Relaxed structures: Mo0.5W0.5S2 on WSeTe

In the stack, the two sheets are strained by up to about 3% to share a cell.

The stack (Mo8S32Se13Te13W21), relaxed in r2SCAN+rVV10:
87
Lattice="12.517 0 0 -6.258 10.8397 0 0 0 24.2555" pbc="T T F"
Se 5.295 0.278 7.018
Se 8.666 1.113 7.018
Se -0.481 1.945 7.018
Se 2.889 2.779 7.018
Se 6.259 3.613 7.017
Se 9.629 4.447 7.018
Se 0.481 5.281 7.018
Se 3.852 6.115 7.018
Se 7.221 6.949 7.018
Se -1.925 7.783 7.018
Se 1.445 8.616 7.018
Se 4.815 9.45 7.018
Se -4.332 10.284 7.018
W 0 0 8.616
W 3.369 0.832 8.616
W 6.74 1.667 8.614
W 10.112 2.503 8.614
W 0.963 3.336 8.615
W 4.332 4.169 8.614
W 7.702 5.004 8.614
W -1.443 5.839 8.615
W 1.925 6.67 8.615
W 5.295 7.505 8.615
W -3.852 8.339 8.616
W -0.48 9.171 8.615
W 2.89 10.006 8.615
Te 8.669 1.112 10.449
Te 6.256 3.612 10.448
Te 5.298 0.274 10.452
Te -0.479 1.949 10.454
Te 2.887 2.778 10.454
Te 9.629 4.451 10.45
Te 0.482 5.283 10.456
Te 3.848 6.113 10.455
Te 7.218 6.95 10.453
Te -1.924 7.783 10.455
Te 1.447 8.614 10.455
Te 4.815 9.45 10.455
Te -4.332 10.283 10.455
S 1.876 1.074 14.118
S 5.002 1.077 14.124
S 8.129 1.072 14.127
S 11.259 1.071 14.121
S 0.312 3.783 14.119
S 3.441 3.787 14.12
S 6.572 3.785 14.13
S 9.698 3.779 14.125
S -1.253 6.49 14.117
S 1.874 6.494 14.115
S 5.007 6.494 14.119
S 8.135 6.491 14.122
S -2.818 9.204 14.12
S 0.307 9.204 14.118
S 3.438 9.204 14.12
S 6.568 9.202 14.118
Mo 0.306 0.167 15.695
W 3.443 0.174 15.695
Mo 6.562 0.168 15.698
W 9.701 0.173 15.697
Mo -1.258 2.876 15.697
W 1.88 2.882 15.694
Mo 5 2.879 15.698
W 8.138 2.881 15.7
Mo -2.822 5.586 15.697
W 0.315 5.592 15.694
Mo 3.436 5.589 15.695
W 6.574 5.594 15.698
Mo -4.387 8.297 15.695
W -1.25 8.301 15.694
Mo 1.87 8.298 15.695
W 5.009 8.302 15.694
S 1.875 1.073 17.271
S 5.002 1.073 17.272
S 8.134 1.073 17.273
S 11.262 1.072 17.271
S 0.312 3.784 17.268
S 3.438 3.783 17.27
S 6.57 3.785 17.271
S 9.698 3.782 17.272
S -1.253 6.493 17.27
S 1.874 6.493 17.269
S 5.005 6.494 17.271
S 8.133 6.493 17.271
S -2.818 9.204 17.268
S 0.309 9.202 17.27
S 3.44 9.203 17.269
S 6.568 9.202 17.27
